Relaxed structures from a DFT study of randomly placed Al atoms on Ta sites in Ta2N (P-3m1); 12.1 per 100 lattice sites, or 18% of the Ta sites

They can include metastable forms, forms that only their symmetry keeps from distorting, and reference structures, such as a clean host or a free molecule. Many lattices were held, and may come from another functional. Learned potentials proposed many of the starting structures, and made any amorphous part.

A periodic cell (24 Al, 66 N and 108 Ta atoms), relaxed in PBEsol with the lattice free:
198
Lattice="6.0517 -5.2166 9.7005 9.0835 10.4641 0.0127 -7.5484 7.8416 9.6995" pbc="T T T"
Ta -0.018 1.742 1.267
Ta 4.544 4.388 1.25
Ta 6.052 7.017 1.28
Ta 7.511 9.623 1.266
Al 1.464 0.847 3.482
Al 9.011 8.778 3.54
Ta 4.52 0.885 3.593
Ta -0.022 3.497 3.646
Ta 2.992 3.486 3.629
Ta 6.052 3.53 3.613
Ta 1.501 6.12 3.583
Ta 4.552 6.142 3.608
Ta 7.594 6.178 3.635
Ta 3.071 8.733 3.56
Al 6.076 8.76 3.555
Ta 7.538 11.303 3.605
N 1.491 2.49 4.798
N -0.095 5.297 4.807
N 10.528 7.872 4.835
N 7.586 7.973 4.848
N 9.071 10.411 4.842
N 3.013 0.004 4.86
N -1.552 2.577 4.857
N 4.525 2.625 4.853
N 9.169 5.201 4.892
N 6.062 5.269 4.858
N 3.015 5.351 4.867
N 1.595 7.841 4.87
N 4.541 7.929 4.86
N 6.043 10.354 4.851
N 3.122 10.501 4.897
N 4.481 13.059 4.892
Ta 1.486 -0.872 6.103
Ta -0.025 1.736 6.094
Ta 3.007 1.744 6.104
Ta 6.045 1.749 6.071
Ta -1.529 4.332 6.098
Ta 1.505 4.369 6.05
Ta 4.519 4.41 6.083
Ta 7.581 4.405 6.103
Ta -2.986 6.953 6.107
Ta 0.042 6.986 6.108
Ta 6.016 7.03 6.088
Ta 9.059 6.996 6.131
Ta 12.106 6.995 6.101
Ta 1.622 9.613 6.076
Al 4.591 9.558 6.118
Ta 6.011 12.171 6.101
Al 4.508 -0.863 6.229
Al 3.036 7.002 6.22
Al 7.549 9.569 6.155
Al 3.051 12.212 6.186
Al 4.554 14.816 6.209
Ta 2.999 -1.769 8.442
Ta 6.061 -1.725 8.439
Ta 4.54 0.894 8.434
Ta 7.57 0.919 8.436
Ta -3.023 3.456 8.44
Ta 6.062 3.516 8.425
Al 9.042 3.541 8.419
Ta 12.095 3.507 8.435
Ta 7.608 6.119 8.42
Al 10.572 6.059 8.363
Ta 0.056 8.716 8.435
Ta 6.031 8.739 8.427
Ta 3.047 8.754 8.39
Ta 1.547 11.326 8.401
Al 4.521 11.31 8.403
Ta 7.536 11.313 8.449
Ta 3.069 13.909 8.424
Ta 1.504 0.863 8.454
Ta 0.013 3.488 8.458
Ta 3.048 3.515 8.47
Ta -4.51 6.095 8.458
Ta -1.482 6.096 8.483
Ta 1.543 6.099 8.461
Ta 4.559 6.128 8.462
Ta 13.594 6.123 8.454
Ta -2.996 8.715 8.461
Ta 9.09 8.698 8.459
Ta -1.485 11.349 8.46
Ta 0.03 13.931 8.477
N 9.121 5.166 9.649
N 4.535 -2.582 9.715
N 7.555 -2.591 9.707
N 3.035 0.013 9.695
N 6.047 0.101 9.728
N 9.064 0.051 9.717
N -1.501 2.588 9.705
N 4.617 2.567 9.726
N 1.537 2.658 9.723
N 7.564 2.701 9.709
N 10.528 2.748 9.697
N -3.014 5.208 9.713
N 0.112 5.195 9.748
N 6.127 5.215 9.707
N 11.986 5.245 9.673
N -4.531 7.832 9.708
N 10.579 7.787 9.686
N -1.469 7.863 9.712
N 1.57 7.949 9.733
N 7.537 7.869 9.69
N 4.546 7.966 9.744
N 0.114 10.427 9.723
N -2.998 10.457 9.719
N 3.063 10.471 9.739
N 5.949 10.455 9.719
N 9.068 10.463 9.712
N 1.625 13.03 9.727
N 4.505 12.969 9.713
N -1.491 13.094 9.724
N 0.003 15.716 9.699
N 3.039 15.671 9.707
N 2.991 5.214 9.752
Ta -1.466 4.346 10.941
Ta 4.573 4.339 10.931
Ta 9.047 6.938 10.923
Ta -2.998 6.964 10.946
Ta 0.068 6.977 10.943
Ta 6.056 6.959 10.935
Ta 0.059 12.193 10.942
Ta 4.523 -0.843 10.977
Ta 7.538 -0.823 10.966
Ta 0.022 1.756 10.973
Ta 3.045 1.785 10.983
Ta 9.076 1.828 10.95
Al 7.603 4.347 11.008
Al 10.509 4.408 10.952
Ta -6.051 6.963 10.98
Ta 3.068 6.996 10.952
Ta 12.083 6.963 10.957
Ta -4.515 9.6 10.955
Ta -1.447 9.601 10.96
Ta 7.574 9.598 10.965
Ta 10.604 9.575 10.958
Al 4.482 9.668 10.986
Al 3.067 12.135 11.003
Ta 6.034 12.178 10.975
Ta 1.521 14.798 10.961
Ta 4.556 14.79 10.953
Al 6.105 1.811 11.052
Al 1.555 4.368 11.105
Al 1.616 9.633 11.053
Al 1.556 0.816 13.223
Al 4.509 0.878 13.195
Ta 10.573 6.108 13.245
Al 6.077 8.714 13.152
Ta 3.016 -1.726 13.325
Ta 0.026 3.448 13.304
Ta 3.075 3.44 13.287
Ta 6.093 3.496 13.278
Ta -4.576 6.122 13.295
Ta -1.507 6.082 13.302
Ta 1.555 6.12 13.307
Ta 4.589 6.12 13.295
Ta 7.579 6.126 13.284
Ta 0.012 8.711 13.312
Ta 3.08 8.733 13.299
Ta 9.088 8.714 13.31
Ta 4.567 11.32 13.293
Ta 7.594 11.285 13.344
Ta 1.526 11.358 13.268
Ta 6.06 13.945 13.344
Ta 3.037 13.98 13.289
N 2.982 0.04 14.539
N -1.48 2.604 14.548
N 1.547 2.565 14.542
N 4.634 7.899 14.523
N 6.064 10.384 14.535
N 4.578 2.646 14.574
N 0.041 5.218 14.553
N 3.12 5.177 14.562
N 6.029 5.184 14.581
N -3.044 5.321 14.583
N -1.558 7.815 14.571
N 7.589 7.826 14.559
N 1.551 7.884 14.57
N 9.222 10.447 14.572
N 0.049 10.484 14.555
N 3.035 10.535 14.584
N 4.46 13.036 14.585
Ta 0.023 1.721 15.797
Ta -1.504 4.365 15.783
Ta 1.573 4.355 15.815
Ta 6.08 6.95 15.793
Ta 0.012 6.981 15.784
Ta 3.065 6.953 15.77
Ta 1.558 9.618 15.841
Ta 4.567 9.597 15.81
Ta 7.625 9.566 15.799
Ta 6.044 12.21 15.78
Al 4.587 4.348 15.931
Al 3.042 12.206 15.908
Ta 7.582 11.324 18.144
Ta 0.004 3.503 18.161
Ta 1.542 6.147 18.162
Ta 3.043 8.776 18.172
N 7.569 13.064 19.404

A periodic cell (24 Al, 66 N and 108 Ta atoms), relaxed in PBEsol with the lattice free:
198
Lattice="10.5687 7.8429 0.0177 -4.5187 7.8503 9.7169 7.5585 -7.8337 9.7162" pbc="T T T"
Ta 3.009 1.726 1.281
Ta 9.091 6.943 1.265
Al 4.48 4.31 1.371
Al 7.529 4.344 1.379
Al 7.585 0.881 3.473
Ta 3.018 -1.705 3.588
Al 1.485 0.867 3.573
Ta 4.518 0.88 3.633
Ta 0.012 3.488 3.647
Ta 2.963 3.486 3.648
Ta 6.043 3.459 3.602
Ta 9.066 3.457 3.599
Ta 4.521 6.101 3.605
Ta 7.552 6.09 3.602
Ta 10.566 6.111 3.594
Ta 9.091 8.699 3.63
N 6.141 0.053 4.815
N 7.56 2.582 4.849
N 4.523 -2.594 4.861
N 2.901 -0.003 4.876
N 1.455 2.518 4.908
N 4.515 2.62 4.88
N 10.567 2.662 4.888
N 6.052 5.235 4.877
N 9.131 5.206 4.886
N 0.048 5.263 4.852
N 2.976 5.257 4.861
N 12.014 5.289 4.903
N 7.556 7.82 4.859
N 4.544 7.893 4.878
N 10.666 7.894 4.913
N 9.108 10.409 4.909
Ta 6.042 -3.447 6.129
Ta 7.558 -0.853 6.13
Ta 4.53 -0.841 6.104
Ta 6.044 1.748 6.111
Ta 9.077 1.752 6.139
Ta 12.072 1.772 6.13
Ta -1.506 4.323 6.122
Ta 1.495 4.338 6.12
Ta 4.537 4.358 6.124
Ta 7.593 4.356 6.127
Ta 13.528 4.406 6.096
Ta 0.013 6.962 6.147
Ta 3.035 6.988 6.114
Ta 6.029 6.992 6.133
Ta 9.132 6.983 6.144
Ta 7.558 9.564 6.122
Al 0.034 1.704 6.206
Ta 3.001 1.724 6.152
Al 10.568 4.38 6.233
Al 12.064 6.988 6.163
Al 4.533 9.602 6.272
Al 7.649 -4.325 8.374
Al 9.073 -1.806 8.384
Ta 3.035 -1.732 8.421
Al 1.53 0.843 8.393
Al -1.569 6.113 8.376
Ta 10.565 6.138 8.435
Al 7.52 6.16 8.38
Al 6.092 8.647 8.418
Al 6.14 13.949 8.405
Ta 6.093 -1.767 8.504
Ta 12.059 -1.766 8.486
Ta 4.524 0.88 8.484
Ta 7.566 0.867 8.493
Ta 10.585 0.876 8.503
Ta 13.625 0.862 8.495
Ta 16.66 0.89 8.483
Ta -0.002 3.488 8.453
Ta 3.013 3.498 8.466
Ta 6.052 3.527 8.498
Ta 9.063 3.541 8.469
Ta 12.106 3.501 8.453
Ta 15.158 3.492 8.49
Ta 1.483 6.118 8.486
Ta 4.562 6.148 8.473
Ta -0.041 8.722 8.511
Ta 3.007 8.72 8.473
Ta 9.065 8.688 8.468
Ta 4.552 11.348 8.466
Ta 7.546 11.335 8.498
N 6.143 -5.204 9.71
N 9.066 -5.171 9.672
N 10.58 -2.676 9.717
N 13.635 -2.672 9.744
N 4.464 -2.636 9.735
N 7.649 -2.65 9.688
N 9.082 -0.086 9.716
N 2.926 0.005 9.71
N 6.051 -0.002 9.724
N 12.087 -0.021 9.723
N 15.14 -0.016 9.741
N 1.51 2.625 9.707
N 4.529 2.629 9.72
N 7.577 2.642 9.732
N 10.585 2.655 9.726
N 13.61 2.712 9.745
N 0.005 5.214 9.729
N 2.953 5.21 9.734
N 9.052 5.286 9.712
N 12.139 5.277 9.747
N 6.109 5.352 9.713
N -1.576 7.755 9.734
N 7.489 7.811 9.703
N 1.517 7.865 9.739
N 4.634 7.876 9.707
N 10.708 7.857 9.72
N 6.033 10.347 9.672
N 9.061 10.442 9.734
N -0.067 10.547 9.736
N 3.033 10.513 9.737
N 4.531 13.06 9.732
N 7.572 13.165 9.691
N 6.108 15.588 9.726
Ta 13.614 -0.941 10.946
Ta 12.115 1.75 10.948
Ta 4.518 4.389 10.943
Ta 6.032 12.168 10.943
Ta 7.575 -6.131 10.987
Ta 6.041 -3.478 10.969
Ta 9.082 -3.524 11.014
Ta 4.502 -0.889 10.952
Ta 7.547 -0.869 10.984
Ta 10.605 -0.904 10.987
Ta 6.04 1.746 10.975
Ta 3.011 1.765 10.969
Ta 9.079 1.753 10.975
Ta 15.113 1.76 10.97
Ta -1.486 4.346 10.962
Ta 7.543 4.407 10.971
Ta 10.63 4.404 10.967
Al -3.006 6.892 10.995
Ta -0.005 6.995 10.977
Ta 3.04 6.971 10.962
Al 6.075 6.999 11.016
Ta 9.08 7.012 10.958
Al 12.102 6.994 11.037
Ta 1.489 9.648 10.99
Ta 4.529 9.603 10.982
Ta 7.545 9.588 10.987
Ta 10.588 9.591 10.977
Al 1.503 4.377 11.107
Al 13.589 4.392 11.096
Al 9.082 -1.735 13.195
Al 6.02 8.759 13.221
Ta 6.071 -1.758 13.326
Ta 1.519 0.904 13.315
Ta 4.533 0.883 13.342
Ta 7.566 0.871 13.341
Ta 10.573 0.872 13.334
Ta 13.612 0.889 13.314
Ta 0.004 3.522 13.318
Ta 3.041 3.52 13.312
Ta 6.069 3.506 13.318
Ta 9.09 3.497 13.35
Ta 12.089 3.5 13.324
Ta 15.128 3.469 13.343
Ta 7.566 6.148 13.315
Ta 10.583 6.127 13.309
Ta 13.604 6.114 13.299
Ta 1.526 6.156 13.319
Ta 4.536 6.178 13.295
Ta 7.553 11.359 13.333
Ta 9.036 8.739 13.351
N 4.564 7.941 14.522
N 7.445 7.911 14.548
N 4.524 -2.596 14.572
N 9.061 -0.08 14.554
N 2.958 -0.038 14.608
N 6.05 -0.002 14.582
N 1.53 2.641 14.589
N 7.551 2.636 14.59
N 10.665 2.587 14.614
N 13.539 2.592 14.624
N 4.538 2.653 14.582
N 3.068 5.259 14.573
N 6.033 5.264 14.567
N 9.07 5.256 14.576
N 12.113 5.314 14.609
N 10.649 7.836 14.61
N 9.069 10.494 14.584
Ta 4.52 -0.863 15.832
Ta 9.09 1.759 15.804
Ta 7.567 4.383 15.843
Ta 10.608 4.375 15.819
Ta 9.077 7.005 15.804
Ta 10.571 9.603 15.843
Ta 3.026 1.732 15.856
Ta 6.053 1.748 15.864
Ta 13.593 4.349 15.883
Ta 4.556 4.377 15.871
Ta 6.058 6.998 15.868
Al 12.082 6.985 15.967
Al 6.036 3.535 18.132
Ta 4.55 0.901 18.211
Ta 9.047 3.486 18.181
Ta 10.619 6.105 18.161

A periodic cell (24 Al, 66 N and 108 Ta atoms), relaxed in PBEsol with the lattice free:
198
Lattice="-6.03 5.2299 9.7059 -10.5872 -7.8554 -4.8689 3.0224 -10.4506 9.7056" pbc="T T T"
Al -9.084 -6.982 -1.42
Ta -10.55 -9.568 -1.284
Ta -12.067 -6.955 -1.286
Ta -7.557 -4.407 -1.253
Ta -4.523 -4.344 -1.215
N -10.488 -7.793 -0.052
N -9.004 -10.515 -0.024
N -7.611 -7.847 -0.048
N -9.084 -5.287 -0.02
N -5.983 -5.259 0.034
N -12.07 -5.141 -0.004
N -4.525 -2.52 0.046
Ta -9.044 -8.762 1.214
Ta -6.041 -8.736 1.213
Ta -10.578 -6.081 1.233
Ta -7.524 -6.12 1.244
Ta -3.035 -3.5 1.229
Ta -1.499 -0.844 1.24
Al -7.493 -11.394 1.302
Ta -9.072 -3.492 1.251
Ta -6.034 -3.502 1.256
Al -4.506 -6.118 1.385
Al -4.508 -0.851 1.381
Ta -7.562 -14.802 3.517
Ta -9.091 -12.231 3.531
Al -6.075 -1.751 3.469
Ta -6.022 -12.246 3.571
Ta -4.499 -9.659 3.624
Ta -10.586 -9.622 3.552
Ta -7.566 -9.637 3.587
Ta -12.112 -6.986 3.57
Ta -9.101 -6.998 3.605
Ta -6.081 -7.02 3.6
Ta -3.023 -7.023 3.575
Ta -13.608 -4.35 3.558
Ta -10.594 -4.365 3.602
Ta -7.564 -4.364 3.618
Ta -1.507 -4.362 3.588
Ta -4.537 -4.339 3.59
Ta -9.091 -1.719 3.606
Ta -3.01 -1.736 3.595
Ta -4.533 0.881 3.603
N -6.04 -15.62 4.824
N -4.564 -13.141 4.843
N -6.084 -10.527 4.845
N -2.971 -10.518 4.8
N -4.533 -7.86 4.836
N -6.036 -5.252 4.842
N -13.601 -2.588 4.835
N -10.629 -2.604 4.828
N -7.499 -2.573 4.801
N -4.605 -2.573 4.823
N -1.498 -2.613 4.821
N -6.044 -0.08 4.803
N -3.002 0.017 4.838
N -9.146 0.057 4.801
N -7.534 -18.164 4.873
N -8.999 -15.625 4.874
N -7.568 -13.133 4.865
N -10.488 -13.024 4.912
N -9.127 -10.468 4.882
N -12.033 -10.443 4.875
N -10.599 -7.936 4.883
N -7.652 -7.937 4.878
N -13.508 -7.824 4.91
N -1.518 -7.842 4.855
N -15.015 -5.267 4.875
N -12.148 -5.267 4.869
N -9.115 -5.261 4.859
N -2.961 -5.297 4.86
N -0.067 -5.286 4.862
Ta 1.552 -6.043 6.018
Ta -3.005 -3.503 6.048
Ta 0.026 -3.509 6.046
Al -9.015 -13.969 6.15
Ta -7.569 -11.384 6.116
Ta -4.56 -11.368 6.091
Ta -1.535 -11.326 6.093
Ta -6.073 -8.757 6.076
Ta -3.021 -8.714 6.093
Ta 0.007 -8.683 6.092
Ta -10.594 -6.155 6.13
Ta -7.577 -6.155 6.072
Ta -4.516 -6.122 6.085
Ta -15.119 -3.487 6.057
Ta -12.109 -3.496 6.103
Ta -9.081 -3.49 6.061
Ta -6.061 -3.495 6.086
Ta -10.592 -0.868 6.081
Ta -7.565 -0.865 6.078
Ta -4.518 -0.864 6.093
Ta -1.478 -0.862 6.062
Ta -13.628 -0.829 6.122
Ta -6.036 1.754 6.063
Ta -2.986 1.786 6.069
Al -7.558 -16.46 6.159
Al -6.072 -13.98 6.168
Al -10.573 -11.283 6.158
Al -12.035 -8.769 6.165
Al -9.132 -8.794 6.208
Al -13.572 -6.127 6.207
Al -1.505 -6.112 6.233
Ta -10.566 -14.801 8.398
Ta -7.532 -14.812 8.4
Ta -12.088 -12.191 8.4
Al -9.079 -12.209 8.403
Ta -6.064 -12.227 8.434
Ta -13.584 -9.592 8.389
Ta -10.569 -9.591 8.406
Ta -7.573 -9.628 8.441
Ta -15.129 -7.01 8.397
Al -12.101 -7.014 8.414
Ta -9.105 -6.991 8.434
Ta -6.066 -6.989 8.446
Ta -3.02 -6.97 8.442
Ta 0.029 -6.958 8.438
Ta -13.578 -4.365 8.432
Ta -7.571 -4.358 8.443
Ta -4.51 -4.359 8.429
Ta -1.505 -4.346 8.439
Ta -9.072 -1.734 8.448
Ta -6.02 -1.74 8.447
Ta -7.534 0.884 8.448
Ta -3.019 -12.199 8.472
Ta 0.02 -12.172 8.454
Ta -4.522 -9.596 8.484
Ta -1.493 -9.553 8.458
Ta 1.531 -9.572 8.451
Ta -10.596 -4.374 8.461
Ta -12.102 -1.757 8.462
Ta -3.01 -1.736 8.45
Ta -4.523 0.882 8.458
Ta -6.026 3.505 8.493
N -7.658 -13.086 9.703
N -4.53 -13.072 9.702
N -10.48 -13.002 9.68
N -9.132 -10.526 9.684
N -6.063 -10.472 9.703
N -2.933 -10.498 9.749
N -0.045 -10.468 9.73
N -12.001 -10.407 9.725
N -10.659 -7.882 9.697
N -7.593 -7.868 9.699
N -13.479 -7.811 9.682
N -4.532 -7.758 9.735
N -1.492 -7.809 9.712
N -12.136 -5.347 9.688
N -9.062 -5.256 9.694
N -5.999 -5.261 9.705
N -3.072 -5.267 9.734
N -7.552 -2.56 9.718
N -4.533 -2.624 9.701
N -10.559 -2.544 9.723
N -6.102 -0.04 9.736
N -7.546 2.613 9.718
N -9.03 -0.067 9.762
Ta -3.012 -8.717 10.941
Ta 0.043 -8.689 10.922
Ta -1.455 -6.045 10.933
Ta -6.037 -3.487 10.944
Ta -2.993 -3.482 10.91
Ta -4.483 -0.844 10.916
Ta -6.013 1.734 10.94
Al -9.066 -13.859 11.01
Ta -7.599 -11.355 10.97
Al -10.528 -11.338 10.987
Ta -4.549 -11.319 10.961
Al -12.071 -8.67 10.985
Ta -9.1 -8.746 10.982
Ta -6.043 -8.686 10.957
Ta -10.606 -6.121 10.973
Ta -7.532 -6.114 10.956
Ta -9.076 -3.466 10.963
Al -4.523 -6.096 11.097
Al -7.574 -0.875 11.064
Ta -12.081 -12.168 13.232
Al -10.588 -9.539 13.239
Al -7.629 -9.54 13.178
Al -9.068 -7.033 13.181
Al -7.562 -4.398 13.156
Ta -9.073 -12.108 13.276
Ta -4.544 -9.572 13.292
Ta -6.102 -6.972 13.301
Ta -3.005 -6.949 13.303
Ta -4.539 -4.342 13.312
Ta -6.028 -1.78 13.282
N -9.101 -10.391 14.526
N -7.632 -7.881 14.5
N -4.544 -7.82 14.537
N -1.481 -7.809 14.537
N -6.091 -5.194 14.529
N -4.502 -2.598 14.543
N -2.998 -5.198 14.556
Ta -9.099 -8.705 15.829
Ta -6.057 -8.702 15.794
Ta -4.514 -6.082 15.786
Ta -1.446 -6.05 15.773
Ta -2.919 -3.416 15.766

A periodic cell (66 N and 132 Ta atoms), relaxed in PBEsol with the lattice free:
198
Lattice="6.1682 -5.329 9.6179 9.2343 10.6729 0.0193 -7.6989 8.0259 9.6385" pbc="T T T"
N 0 0 0
Ta -0.003 1.773 1.225
Ta 4.615 4.44 1.23
Ta 6.153 7.108 1.235
Ta 7.692 9.777 1.24
Ta 1.545 0.902 3.593
Ta 4.625 0.9 3.593
Ta 0.004 3.572 3.597
Ta 3.083 3.571 3.597
Ta 6.164 3.569 3.598
Ta 1.542 6.241 3.601
Ta 4.623 6.24 3.601
Ta 7.703 6.237 3.602
Ta 3.081 8.909 3.606
Ta 6.16 8.908 3.606
Ta 9.241 8.906 3.607
Ta 4.619 11.578 3.611
Ta 7.7 11.577 3.611
N 3.082 0.006 4.813
N -1.539 2.677 4.818
N 1.541 2.676 4.818
N 4.621 2.674 4.818
N 7.701 2.673 4.818
N 0 5.347 4.822
N 3.08 5.345 4.822
N 6.16 5.343 4.823
N 9.24 5.341 4.823
N 1.538 8.015 4.826
N 4.618 8.013 4.827
N 7.698 8.011 4.828
N 10.779 8.01 4.828
N 3.077 10.684 4.832
N 6.157 10.682 4.832
N 9.237 10.68 4.832
N 4.616 13.352 4.836
Ta 1.54 -0.891 6.034
Ta 4.62 -0.892 6.034
Ta -0.002 1.78 6.038
Ta 3.078 1.778 6.039
Ta 6.158 1.776 6.039
Ta 1.536 4.449 6.043
Ta 4.616 4.447 6.043
Ta 7.697 4.445 6.044
Ta -1.543 4.45 6.042
Ta -0.005 7.118 6.048
Ta 3.075 7.118 6.047
Ta 6.155 7.115 6.048
Ta 9.235 7.114 6.048
Ta 12.316 7.112 6.049
Ta 1.534 9.788 6.052
Ta 4.614 9.786 6.053
Ta 7.694 9.784 6.053
Ta 3.073 12.456 6.056
Ta 6.153 12.454 6.058
Ta 4.611 15.125 6.062
Ta 3.09 -1.762 8.401
Ta 6.17 -1.764 8.402
Ta 1.549 0.908 8.405
Ta 4.628 0.907 8.406
Ta 7.708 0.905 8.406
Ta -3.073 3.58 8.41
Ta 0.007 3.579 8.409
Ta 3.087 3.577 8.41
Ta 6.167 3.576 8.41
Ta 9.247 3.574 8.411
Ta 12.327 3.572 8.411
Ta -1.534 6.249 8.414
Ta 1.545 6.248 8.414
Ta 4.625 6.246 8.414
Ta 7.705 6.244 8.415
Ta 10.785 6.242 8.415
Ta 13.866 6.241 8.416
Ta -4.614 6.25 8.414
Ta -3.076 8.919 8.418
Ta 0.004 8.917 8.419
Ta 3.084 8.916 8.418
Ta 6.164 8.914 8.42
Ta 9.244 8.912 8.42
Ta -1.537 11.588 8.423
Ta 1.542 11.587 8.424
Ta 4.622 11.584 8.424
Ta 7.703 11.582 8.424
Ta 0.001 14.256 8.428
Ta 3.082 14.255 8.428
N 4.628 -2.658 9.622
N 7.707 -2.66 9.623
N 3.086 0.012 9.627
N 6.166 0.01 9.627
N 9.246 0.009 9.627
N -1.535 2.683 9.631
N 1.544 2.682 9.631
N 4.624 2.681 9.631
N 7.704 2.679 9.632
N 10.784 2.677 9.632
N 6.162 5.349 9.636
N 9.243 5.347 9.637
N 12.323 5.346 9.637
N -3.077 5.353 9.635
N 0.003 5.352 9.635
N 3.083 5.351 9.635
N -4.618 8.024 9.639
N -1.539 8.023 9.639
N 1.542 8.021 9.64
N 4.621 8.019 9.64
N 7.701 8.018 9.641
N 10.782 8.017 9.641
N -3.079 10.693 9.644
N 0 10.691 9.644
N 3.08 10.69 9.645
N 6.16 10.688 9.645
N 9.24 10.687 9.645
N -1.542 13.361 9.648
N 1.539 13.36 9.648
N 4.619 13.358 9.649
N -0.003 16.03 9.653
N 3.077 16.029 9.654
Ta 4.622 -0.886 10.848
Ta 7.703 -0.887 10.848
Ta 0.002 1.787 10.851
Ta 3.082 1.785 10.852
Ta 6.162 1.782 10.852
Ta 9.242 1.781 10.852
Ta 10.78 4.45 10.858
Ta -1.54 4.457 10.856
Ta 1.54 4.455 10.856
Ta 4.62 4.453 10.857
Ta 7.7 4.452 10.856
Ta -6.162 7.128 10.859
Ta -3.081 7.126 10.86
Ta -0.001 7.125 10.86
Ta 3.079 7.123 10.862
Ta 6.159 7.122 10.861
Ta 9.238 7.12 10.862
Ta 12.318 7.119 10.862
Ta -4.623 9.797 10.864
Ta -1.543 9.795 10.865
Ta 1.537 9.793 10.866
Ta 4.617 9.792 10.865
Ta 7.697 9.79 10.866
Ta 10.777 9.789 10.866
Ta -0.004 12.464 10.869
Ta 3.076 12.463 10.87
Ta 6.155 12.461 10.87
Ta 1.534 15.133 10.874
Ta 4.614 15.131 10.875
Ta 3.092 -1.755 13.213
Ta 1.55 0.915 13.218
Ta 4.63 0.914 13.219
Ta 0.009 3.586 13.223
Ta 3.089 3.584 13.223
Ta 6.169 3.582 13.224
Ta -4.613 6.257 13.227
Ta -1.532 6.256 13.227
Ta 1.548 6.255 13.227
Ta 4.628 6.252 13.229
Ta 7.708 6.252 13.228
Ta 0.006 8.925 13.232
Ta 3.086 8.923 13.232
Ta 6.167 8.921 13.232
Ta 9.246 8.92 13.233
Ta 1.544 11.594 13.236
Ta 4.625 11.592 13.236
Ta 7.705 11.589 13.238
Ta 3.083 14.262 13.242
Ta 6.163 14.26 13.242
N 3.088 0.019 14.44
N -1.533 2.691 14.443
N 1.546 2.689 14.444
N 4.626 2.687 14.444
N -3.075 5.361 14.447
N 0.005 5.359 14.448
N 3.085 5.358 14.448
N 6.165 5.356 14.449
N -1.536 8.03 14.452
N 1.543 8.028 14.453
N 4.624 8.026 14.453
N 7.704 8.025 14.454
N 3.082 10.697 14.457
N 6.162 10.695 14.458
N 9.243 10.693 14.458
N 4.622 13.365 14.462
Ta 0.004 1.793 15.665
Ta 3.084 1.792 15.665
Ta -1.538 4.464 15.668
Ta 1.543 4.462 15.669
Ta 4.622 4.46 15.67
Ta 0 7.132 15.673
Ta 3.08 7.13 15.674
Ta 6.161 7.129 15.675
Ta 1.539 9.8 15.678
Ta 4.62 9.799 15.679
Ta 7.7 9.798 15.679
Ta 3.078 12.47 15.683
Ta 6.158 12.467 15.683
Ta 0.012 3.592 18.036
Ta 1.551 6.261 18.041
Ta 3.089 8.929 18.045
Ta 7.708 11.596 18.05
